Relaxed structures from a DFT study of interstitial H near the interface of amorphous ZrO2 on amorphous Al2O3

They can include metastable forms and reference structures, such as a clean host or a free molecule. Learned potentials proposed many of the starting structures, and made any amorphous part.

A periodic cell (Al52HO158Zr40, charge +1), relaxed in r2SCAN:
251
Lattice="11 0 0 0 11 0 0 0 23.5601" pbc="T T T"
O 0.691 4.495 0.141
Al 3.263 7.119 0.08
Zr 0.009 6.549 0.155
Zr 4.606 2.24 0.423
Zr 1.107 9.459 0.387
O 9.595 3.081 0.52
O 3.712 5.395 0.549
O 7.065 7.225 0.508
O 2.306 0.144 0.575
Zr 8.119 1.776 0.803
Zr 4.491 9.964 1.031
O 10.105 8.278 1.051
Zr 8.038 8.875 1.069
O 1.659 7.538 1.265
O 4.377 7.758 1.398
O 8.598 10.919 1.421
O 7.445 4.965 1.578
O 0.841 1.917 1.674
O 6.322 9.794 1.741
Zr 5.364 5.778 1.857
O 4.354 1.06 1.994
O 5.011 3.656 1.987
O 10.223 5.852 2.111
Zr 0.015 3.787 2.157
O 0.78 9.793 2.401
O 6.987 1.615 2.585
O 3.352 9.861 2.702
Zr 2.11 0.588 2.77
O 1.627 4.277 3.094
Zr 10.684 8.021 3.057
O 8.53 8.922 3.112
Zr 2.995 7.91 3.225
Zr 8.307 5.334 3.379
O 3.967 6.128 3.361
O 6.678 6.698 3.365
Zr 7.486 10.786 3.408
Zr 5.205 2.387 3.58
O 9.519 3.587 3.57
O 1.298 7.012 3.887
O 3.315 1.609 4.114
O 9.116 0.704 4.23
O 6.981 3.92 4.205
O 9.428 6.951 4.401
O 6.125 9.592 4.431
O 1.038 0.718 4.504
Zr 2.676 5.001 4.6
O 4.439 3.923 4.672
Zr 7.502 7.946 4.871
Zr 8.418 2.495 5.028
O 10.99 8.94 4.963
O 3.491 8.398 5.116
O 6.536 1.453 5.155
Zr 10.484 10.795 5.547
O 1.896 3.417 5.713
O 7.549 5.989 5.709
O 8.577 9.61 5.662
Zr 2.393 1.42 5.998
Zr 5.859 4.764 5.952
Zr 10.905 7.151 6.093
Zr 4.822 9.497 6.068
O 1.619 5.938 6.166
O 4.227 0.466 6.259
O 10.089 1.977 6.263
O 10.201 5.155 6.28
O 4.18 5.917 6.435
O 7.663 3.445 6.705
O 6.531 8.367 6.652
O 1.386 10.871 6.845
O 4.88 3.285 7.163
Zr 0.752 4.167 7.228
Zr 5.899 1.521 7.343
Zr 8.501 5.236 7.548
O 1.141 8.105 7.459
O 7.919 0.838 7.629
Zr 2.931 6.924 7.645
Zr 7.886 9.742 7.558
O 10.03 10.42 7.618
O 9.416 7.297 7.657
O 3.782 8.799 7.882
O 5.882 10.455 7.884
O 1.421 2.332 7.958
O 6.435 5.332 7.965
Zr 9.75 1.592 8.252
O 10.006 3.758 8.429
Zr 0.881 9.834 8.531
O 1.469 5.578 8.56
O 3.924 1.077 8.84
Zr 5.084 4.274 9.001
O 6.194 2.458 9.2
O 4.043 6.098 9.433
Zr 4.396 10.142 9.353
O 8.338 9.249 9.48
O 0.141 0.675 9.578
O 8.607 5.587 9.577
O 3.176 3.701 9.681
Zr 2.245 1.834 9.803
Zr 9.509 7.45 9.903
O 2.373 10.306 10.012
O 9.04 2.118 10.094
O 0.096 8.712 10.078
O 5.573 8.608 10.281
O 2.416 7.55 10.45
Zr 2.124 5.387 10.463
Zr 9.62 4.05 10.607
O 5.802 0 10.681
O 0.857 3.73 10.667
O 5.565 4.1 11.043
Zr 5.623 1.945 11.091
O 10.69 6.051 11.094
Zr 7.274 9.639 11.185
Zr 4.436 7.285 11.271
Zr 10.206 0.841 11.48
O 3.696 1.737 11.456
O 8.462 7.832 11.558
Zr 1.599 8.987 11.737
O 1.291 1.453 11.776
O 8.208 0.35 11.917
O 8.245 4.44 12.118
O 6.202 6.571 12.206
O 10.171 2.728 12.264
Al 6.535 4.837 12.25
O 3.167 5.829 12.257
O 10.921 10.078 12.347
Al 0.874 3.192 12.392
O 3.671 8.763 12.442
Al 2.74 1.271 12.911
O 6.471 2.142 12.919
Al 10.757 6.249 12.875
Al 7.603 7.335 13.107
O 1.097 7.42 13.093
O 7.099 9.091 13.14
O 0.63 4.76 13.282
O 2.064 10.536 13.416
Al 8.099 1.362 13.499
O 2.191 2.891 13.591
O 9.101 6.292 13.673
O 4.237 0.666 13.775
O 9.801 0.757 13.857
Al 2.643 6.539 13.854
O 6.602 4.642 14.015
Al 8.385 4.554 14.136
Al 0.286 10.691 14.097
Al 3.59 9.986 14.289
Al 5.599 1.558 14.383
O 8.629 2.83 14.457
O 4.383 5.984 14.591
O 7.003 0.478 14.69
O 3.036 8.179 14.771
Al 6.878 9.708 14.767
Al 1.486 4.01 14.892
O 6.809 7.272 14.895
O 0.814 1.177 15.142
Al 10.185 2.109 15.12
O 5.174 9.366 15.086
Al 4.969 7.546 15.244
Al 5.376 4.675 15.26
O 1.953 5.718 15.312
O 10.784 9.624 15.408
O 5.18 2.878 15.5
O 10.803 3.789 15.552
H 2.622 8.224 15.653
O 8.181 9.179 15.84
O 3.098 10.755 15.908
O 8.394 5.187 15.966
Al 8.18 7.302 16.091
Al 2.183 1.282 16.236
O 2.376 3.137 16.213
O 9.95 7.057 16.374
O 9.572 1.199 16.505
Al 10.175 5.148 16.625
Al 9.273 10.407 16.562
Al 0.005 8.435 16.686
O 4.42 7.37 16.891
O 5.796 4.865 17.046
Al 2.142 6.147 17.044
O 5.241 0.805 17.328
Al 5.455 2.484 17.277
O 1.626 7.887 17.284
Al 4.249 10.403 17.258
O 7.205 2.845 17.524
Al 7.596 4.644 17.503
O 0.616 5.491 17.585
O 7.355 7.142 17.686
Al 8.453 1.645 17.757
O 10.303 9.664 17.821
O 7.985 10.96 17.831
O 2.456 1.471 17.957
Al 2.506 3.317 18.002
O 9.505 4.333 18.115
O 3.135 5.17 18.116
Al 5.648 7.677 18.057
O 5.515 9.42 18.148
O 2.905 10.046 18.411
O 4.354 3.161 18.587
Al 4.861 5.001 18.641
Al 2.101 8.604 18.87
Al 6.883 10.215 18.927
O 1.103 3.508 19.131
O 9.081 2.024 19.33
Al 0.077 5.014 19.253
O 7.546 5.085 19.254
O 5.311 6.6 19.385
Al 10.646 10.342 19.425
Al 2.608 0.472 19.496
Al 7.967 6.901 19.477
O 9.699 6.8 19.668
O 7.572 8.782 19.706
O 0.793 0.604 19.775
Al 8.747 3.802 19.775
O 0.642 8.938 19.811
O 1.087 6.208 20.17
O 3.021 7.886 20.156
O 6.648 0.402 20.279
Al 0.926 2.29 20.404
O 2.686 1.986 20.479
O 5.284 4.43 20.452
Al 3.923 3.199 20.581
Al 10.968 7.518 20.603
O 9.385 10.728 20.564
Al 8.213 1.25 20.722
O 10.197 4.198 20.739
O 3.702 10.607 20.759
Al 2.654 6.282 21.007
O 7.771 3.012 21.051
Al 5.676 6.062 21.196
O 7.25 6.909 21.218
O 2.928 4.504 21.348
Al 5.225 0.269 21.448
Al 7.199 8.651 21.435
Al 3.922 8.847 21.391
O 5.011 2.206 21.589
O 5.617 9.339 21.708
Al 6.322 3.441 21.846
O 4.282 6.937 21.943
O 0.397 2.393 22.111
O 0.018 8.052 22.292
Al 9.494 10.59 22.32
O 8.438 0.983 22.484
Al 10.303 3.837 22.559
O 6.317 5.043 22.615
O 8.363 9.262 22.604
O 1.915 6.34 22.657
O 9.382 5.485 22.934
O 3.075 8.911 23.039
Al 2.453 4.531 23.121
O 0.032 10.935 23.065
O 5.076 0.342 23.221
O 2.721 2.761 23.443
Al 1.236 1.516 23.496
O 6.553 2.674 23.494
Al 7.711 5.688 23.497

A periodic cell (Al52HO158Zr40, net moment 1 μB), relaxed in r2SCAN:
251
Lattice="11 0 0 0 11 0 0 0 23.5601" pbc="T T T"
O 0.685 4.509 0.102
Zr 0.009 6.577 0.131
Al 3.244 7.139 0.103
Zr 4.607 2.24 0.445
O 6.97 7.263 0.403
Zr 1.111 9.473 0.399
O 9.592 3.089 0.501
O 3.7 5.418 0.55
O 2.313 0.162 0.58
Zr 8.138 1.75 0.824
O 10.152 8.349 0.987
Zr 8.039 8.795 1.142
Zr 4.483 9.961 1.072
O 1.677 7.542 1.259
O 4.355 7.774 1.425
O 7.405 5.017 1.534
O 8.565 10.909 1.454
O 0.823 1.929 1.644
O 6.3 9.786 1.781
Zr 5.339 5.815 1.873
O 4.37 1.063 2.014
O 4.986 3.678 1.985
Zr 10.989 3.804 2.131
O 10.265 5.853 2.082
O 0.768 9.818 2.388
O 6.993 1.669 2.609
O 3.325 9.87 2.738
Zr 2.069 0.598 2.759
O 1.637 4.286 3.023
Zr 10.55 8.032 3.029
O 8.525 9.029 3.195
Zr 8.333 5.414 3.291
Zr 2.91 7.933 3.263
O 3.912 6.165 3.373
O 6.649 6.751 3.352
Zr 7.399 10.796 3.412
O 9.488 3.609 3.535
Zr 5.183 2.421 3.593
O 1.21 7.016 3.939
O 3.287 1.62 4.106
O 6.939 3.988 4.198
O 9.022 0.733 4.267
O 9.383 6.958 4.422
O 0.966 0.755 4.46
O 6.061 9.605 4.495
Zr 2.632 4.991 4.559
O 4.394 3.941 4.7
Zr 7.453 7.959 4.898
Zr 8.347 2.557 4.991
O 10.938 8.973 4.954
O 6.44 1.526 5.176
O 3.407 8.386 5.177
Zr 10.404 10.819 5.512
O 1.775 3.407 5.616
O 8.517 9.598 5.714
O 7.492 6.035 5.769
Zr 2.336 1.435 5.952
Zr 5.844 4.766 5.979
Zr 10.945 7.153 6.017
Zr 4.76 9.461 6.145
O 1.626 5.913 6.168
O 4.152 0.433 6.281
O 10.063 2.018 6.272
O 10.195 5.195 6.293
O 4.203 5.943 6.483
O 7.717 3.491 6.701
O 6.479 8.338 6.686
O 1.325 10.873 6.767
O 4.846 3.276 7.194
Zr 0.732 4.14 7.197
Zr 5.764 1.442 7.379
O 1.106 8.094 7.443
O 7.795 0.819 7.598
Zr 8.496 5.288 7.55
Zr 7.814 9.703 7.594
O 9.949 10.486 7.586
Zr 2.902 6.905 7.66
O 9.387 7.322 7.699
O 1.607 2.358 7.902
O 5.822 10.393 7.935
O 6.439 5.294 8.017
O 3.751 8.762 7.989
Zr 9.556 1.639 8.208
O 10.017 3.756 8.439
Zr 0.775 9.879 8.418
O 1.537 5.478 8.554
O 3.975 1.012 8.879
Zr 5.094 4.228 9.025
O 6.179 2.426 9.205
O 4.083 6.083 9.441
O 0.046 0.783 9.484
O 8.436 9.309 9.508
Zr 4.342 10.067 9.531
O 8.617 5.587 9.606
Zr 2.278 1.799 9.758
O 3.198 3.671 9.806
Zr 9.514 7.456 9.897
O 2.207 10.409 9.851
O 0.086 8.75 10.044
O 8.931 2.169 10.11
O 5.812 8.492 10.16
O 2.286 7.426 10.368
Zr 2.094 5.345 10.496
Zr 9.609 4.04 10.607
O 0.79 3.717 10.668
O 5.874 10.965 10.681
Zr 5.692 1.906 11.108
O 5.62 4.059 11.074
O 10.714 6.082 11.095
Zr 4.495 7.277 11.092
Zr 7.311 9.609 11.179
Zr 10.223 0.821 11.385
O 3.768 1.638 11.451
Zr 1.617 9.005 11.516
O 3.729 9.142 11.47
O 8.49 7.844 11.598
O 1.33 1.434 11.726
O 8.278 0.318 11.947
O 8.275 4.452 12.165
O 3.237 5.915 12.228
O 6.194 6.571 12.22
O 10.171 2.632 12.292
Al 6.55 4.841 12.28
O 10.981 10.121 12.296
Al 0.865 3.135 12.377
Al 2.799 1.229 12.882
Al 10.786 6.259 12.87
O 6.526 2.088 12.955
Al 7.59 7.348 13.11
O 1.1 7.48 13.133
O 0.655 4.742 13.234
O 6.998 9.096 13.159
O 2.162 10.517 13.367
Al 8.16 1.299 13.523
O 2.169 2.828 13.589
O 9.126 6.312 13.701
O 4.286 0.651 13.837
Al 2.78 6.579 13.834
O 9.799 0.617 14.012
O 6.639 4.637 14.047
Al 0.386 10.693 14.019
Al 8.423 4.528 14.125
O 3.561 8.196 14.148
H 0.585 8.44 14.337
Al 5.666 1.53 14.426
Al 3.607 10.023 14.415
O 8.671 2.796 14.461
O 4.404 5.892 14.682
O 7.061 0.444 14.751
Al 6.88 9.667 14.819
Al 1.508 4.039 14.857
O 6.808 7.36 14.92
O 0.321 9.146 15.017
O 0.799 1.069 15.216
Al 10.195 2.058 15.164
Al 4.924 7.56 15.201
Al 5.423 4.637 15.31
O 1.956 5.78 15.257
O 5.215 9.49 15.435
O 5.238 2.846 15.55
O 10.826 3.768 15.528
O 8.303 9.2 15.81
O 3.056 10.741 15.946
O 8.413 5.198 15.976
Al 8.207 7.271 16.098
O 2.379 3.14 16.181
Al 2.203 1.28 16.253
O 9.974 7.063 16.393
O 9.504 1.241 16.578
Al 10.209 5.128 16.621
Al 0.079 8.407 16.651
Al 9.044 10.512 16.698
O 4.344 7.408 16.864
Al 2.206 6.192 16.999
O 5.841 4.919 17.066
Al 4.354 10.27 17.163
O 5.246 0.742 17.346
Al 5.445 2.41 17.319
O 1.627 7.868 17.329
Al 7.616 4.652 17.526
O 0.669 5.459 17.545
O 7.172 2.86 17.597
O 10.409 9.809 17.58
O 7.365 7.18 17.689
Al 8.441 1.715 17.856
O 7.936 0.008 17.971
O 2.466 1.505 17.954
Al 2.507 3.346 17.976
Al 5.62 7.634 18.021
O 9.515 4.31 18.102
O 3.161 5.16 18.07
O 5.553 9.362 18.235
O 2.979 10.043 18.385
O 4.359 3.15 18.57
Al 4.87 4.974 18.636
Al 2.136 8.625 18.849
O 1.117 3.51 19.134
Al 6.859 10.179 19.062
Al 0.114 5.025 19.237
O 7.578 5.107 19.264
Al 10.668 10.378 19.342
O 9.13 2.055 19.392
O 5.293 6.582 19.367
Al 2.671 0.471 19.456
Al 7.983 6.922 19.488
O 9.72 6.796 19.617
O 0.836 0.596 19.731
O 0.597 8.937 19.68
Al 8.769 3.841 19.816
O 7.647 8.78 19.788
O 1.114 6.223 20.139
O 2.998 7.925 20.18
O 6.666 0.428 20.341
Al 0.959 2.271 20.39
O 5.295 4.41 20.424
O 2.711 1.977 20.472
Al 10.983 7.531 20.55
O 9.427 10.727 20.531
Al 3.928 3.202 20.598
O 10.216 4.258 20.743
Al 8.251 1.257 20.767
O 3.723 10.617 20.761
Al 2.663 6.306 21.012
O 7.801 3.027 21.085
Al 5.662 6.041 21.183
O 7.248 6.87 21.216
O 2.94 4.52 21.344
Al 3.934 8.857 21.401
Al 5.23 0.271 21.482
Al 7.21 8.601 21.519
O 5.012 2.21 21.609
O 5.635 9.338 21.686
Al 6.335 3.417 21.873
O 4.286 6.939 21.926
O 0.399 2.399 22.081
O 0.025 8.065 22.228
Al 9.521 10.538 22.303
O 8.488 0.954 22.497
Al 10.306 3.854 22.552
O 6.287 5.021 22.6
O 1.914 6.359 22.649
O 8.382 9.24 22.643
O 9.363 5.513 22.936
O 3.091 8.922 23.044
O 0.057 10.937 23.034
Al 2.454 4.544 23.12
O 5.072 0.33 23.243
O 2.727 2.772 23.433
Al 1.237 1.522 23.478
O 6.563 2.642 23.509
Al 7.673 5.724 23.454

A periodic cell (Al52HO158Zr40, charge -1), relaxed in r2SCAN:
251
Lattice="11 0 0 0 11 0 0 0 23.5601" pbc="T T T"
Al 3.306 7.081 0.082
O 0.729 4.468 0.163
Zr 0.035 6.517 0.166
Zr 4.631 2.18 0.408
Zr 1.116 9.426 0.378
O 2.313 0.117 0.542
O 9.617 3.057 0.534
O 3.732 5.349 0.546
O 7.132 7.235 0.473
Zr 8.14 1.749 0.813
O 10.126 8.245 1.043
Zr 8.079 8.886 1.049
Zr 4.528 9.916 1.053
O 1.665 7.498 1.306
O 4.402 7.681 1.43
O 8.647 10.892 1.351
O 7.43 4.951 1.594
O 0.892 1.923 1.653
O 6.353 9.771 1.758
Zr 5.336 5.707 1.924
O 4.361 0.985 1.975
O 5.003 3.591 1.996
O 10.276 5.822 2.114
Zr 0.073 3.782 2.214
O 0.762 9.793 2.372
O 6.973 1.539 2.551
Zr 2.118 0.539 2.717
O 3.325 9.782 2.671
Zr 10.671 7.994 3.067
O 8.553 8.873 3.097
Zr 2.989 7.832 3.268
O 1.573 4.189 3.352
Zr 8.306 5.289 3.408
O 3.921 6.029 3.409
O 6.649 6.653 3.387
Zr 7.491 10.729 3.497
Zr 5.253 2.322 3.579
O 9.533 3.58 3.571
O 1.264 7 4.018
O 9.188 0.718 4.062
O 3.336 1.559 4.068
O 6.971 3.853 4.176
O 1.059 0.712 4.444
O 9.445 6.887 4.387
O 6.092 9.474 4.413
O 4.469 3.831 4.699
Zr 2.75 4.905 4.817
Zr 7.525 7.897 4.854
O 10.91 8.923 4.949
Zr 8.438 2.445 5.009
O 6.625 1.323 5.095
O 3.5 8.355 5.108
O 8.438 9.761 5.541
Zr 10.45 10.826 5.46
O 7.621 5.915 5.652
Zr 2.464 1.322 5.905
Zr 5.913 4.716 5.97
O 2.045 3.322 6.064
Zr 0.029 7.101 6.076
Zr 4.855 9.391 6.119
O 4.282 0.366 6.194
O 10.019 1.83 6.243
O 10.379 5.152 6.426
O 1.733 5.877 6.356
O 4.228 5.819 6.503
O 6.596 8.261 6.639
O 7.835 3.453 6.657
O 1.402 10.85 6.781
O 5.057 3.175 7.094
Zr 5.893 1.374 7.438
O 1.165 8.095 7.444
Zr 8.574 5.249 7.542
Zr 7.907 9.679 7.542
O 9.992 10.367 7.47
Zr 0.87 4.166 7.589
O 9.376 7.377 7.611
O 7.894 0.79 7.728
O 6.518 5.228 7.94
Zr 2.937 6.881 7.862
O 3.824 8.741 7.912
O 5.906 10.311 7.898
O 0.974 2.157 8.23
Zr 9.738 1.61 8.304
Zr 0.743 9.844 8.421
O 9.97 3.8 8.488
O 3.998 0.961 8.741
O 1.402 5.694 8.829
Zr 5.079 4.216 8.957
O 3.142 3.564 9.067
O 6.221 2.421 9.227
O 4.314 6.114 9.344
O 8.414 9.32 9.502
Zr 4.333 10.03 9.489
O 8.637 5.661 9.587
O 10.698 0.353 9.656
Zr 2.392 1.853 9.697
O 2.206 10.466 9.784
Zr 9.435 7.527 9.931
O 0.154 8.588 10.047
O 2.521 7.587 10.12
O 5.832 8.534 10.142
O 9.038 2.224 10.17
O 5.802 10.994 10.631
O 0.898 3.941 10.667
Zr 9.592 4.122 10.683
Zr 1.582 5.919 10.92
O 5.495 4.061 11.04
Zr 4.524 7.266 11.007
Zr 5.754 1.921 11.126
Zr 7.268 9.669 11.184
O 10.507 6.17 11.309
O 3.784 1.765 11.401
Zr 10.149 0.92 11.521
Zr 1.649 9.178 11.512
O 3.76 9.2 11.478
O 1.335 1.531 11.64
O 8.415 7.93 11.627
O 8.122 0.453 11.941
O 8.143 4.393 12.11
O 3.282 5.937 12.15
O 6.156 6.566 12.195
O 10.257 2.841 12.33
Al 0.96 3.278 12.316
Al 6.44 4.827 12.269
O 10.947 10.152 12.317
O 1.331 7.439 12.581
Al 2.771 1.305 12.836
O 6.439 2.181 13.01
Al 7.488 7.378 13.12
O 0.799 4.934 13.17
Al 10.734 6.477 13.174
O 6.902 9.144 13.164
O 2.106 10.545 13.354
O 2.233 2.935 13.535
Al 8.052 1.373 13.561
O 8.904 6.293 13.687
O 4.234 0.673 13.783
O 9.77 0.784 13.843
Al 2.824 6.583 13.784
O 6.545 4.633 14.04
Al 8.318 4.576 14.141
Al 0.291 10.723 14.06
O 3.496 8.225 14.174
Al 5.576 1.558 14.437
Al 3.552 10.055 14.398
O 8.6 2.855 14.473
H 0.035 7.253 14.548
O 4.404 5.925 14.636
O 6.98 0.483 14.747
Al 1.526 4.122 14.826
Al 6.817 9.703 14.848
O 6.707 7.389 14.933
O 0.816 1.236 15.057
Al 10.195 2.175 15.061
O 2.035 5.818 15.247
Al 4.865 7.592 15.212
Al 5.361 4.644 15.317
O 10.804 3.898 15.422
O 10.772 9.701 15.399
O 5.138 9.529 15.455
O 5.157 2.849 15.578
O 8.199 9.199 15.829
O 3.016 10.812 15.925
O 8.367 5.203 15.975
Al 8.127 7.334 16.111
Al 2.143 1.345 16.212
O 2.34 3.194 16.167
O 9.605 1.253 16.476
Al 9.316 10.438 16.528
Al 10.19 5.215 16.606
O 9.845 7.091 16.562
Al 0.007 8.428 16.621
O 4.261 7.376 16.872
Al 2.242 6.254 16.982
O 5.804 4.892 17.071
Al 4.31 10.305 17.151
Al 5.455 2.419 17.334
O 1.579 7.914 17.316
O 5.238 0.749 17.404
O 7.201 2.844 17.536
Al 7.597 4.646 17.503
O 0.689 5.492 17.513
Al 8.481 1.663 17.736
O 7.275 7.163 17.689
O 10.332 9.696 17.796
O 8 10.982 17.797
O 2.431 1.535 17.924
Al 2.481 3.381 17.958
Al 5.55 7.63 18.029
O 9.553 4.352 18.099
O 3.151 5.168 18.075
O 5.516 9.36 18.201
O 2.944 10.056 18.372
O 4.355 3.152 18.595
Al 4.854 4.969 18.645
Al 2.096 8.64 18.856
Al 6.896 10.209 18.89
O 1.116 3.533 19.13
Al 0.105 5.044 19.204
O 7.582 5.104 19.238
O 9.104 2.045 19.309
Al 2.639 0.486 19.433
O 5.248 6.569 19.375
Al 7.993 6.939 19.436
Al 10.658 10.356 19.402
O 0.816 0.615 19.733
O 9.722 6.798 19.67
O 7.672 8.825 19.689
Al 8.781 3.822 19.77
O 0.646 8.963 19.83
O 1.107 6.212 20.161
O 3.012 7.905 20.157
O 6.669 0.399 20.257
Al 0.946 2.292 20.381
O 2.703 1.976 20.463
O 5.313 4.406 20.451
Al 3.941 3.18 20.572
Al 10.992 7.524 20.6
O 9.421 10.773 20.559
Al 8.232 1.258 20.698
O 10.222 4.204 20.745
O 3.708 10.606 20.751
O 7.783 3.016 21.025
Al 2.673 6.286 20.999
O 7.241 6.93 21.148
Al 5.696 6.052 21.175
O 2.949 4.497 21.329
Al 5.245 0.247 21.425
Al 7.235 8.663 21.397
Al 3.932 8.85 21.38
O 5.03 2.186 21.587
O 5.64 9.325 21.66
Al 6.343 3.432 21.844
O 4.298 6.916 21.932
O 0.42 2.385 22.096
O 0.066 8.03 22.301
Al 9.503 10.616 22.317
O 8.443 1.003 22.466
Al 10.32 3.816 22.571
O 6.365 5.044 22.588
O 8.396 9.266 22.57
O 1.943 6.317 22.663
O 9.4 5.46 22.956
Al 2.478 4.503 23.102
O 3.114 8.873 23.057
O 0.054 10.921 23.053
O 5.1 0.29 23.206
O 2.756 2.731 23.414
Al 1.254 1.496 23.474
O 6.564 2.664 23.493
Al 7.728 5.669 23.527
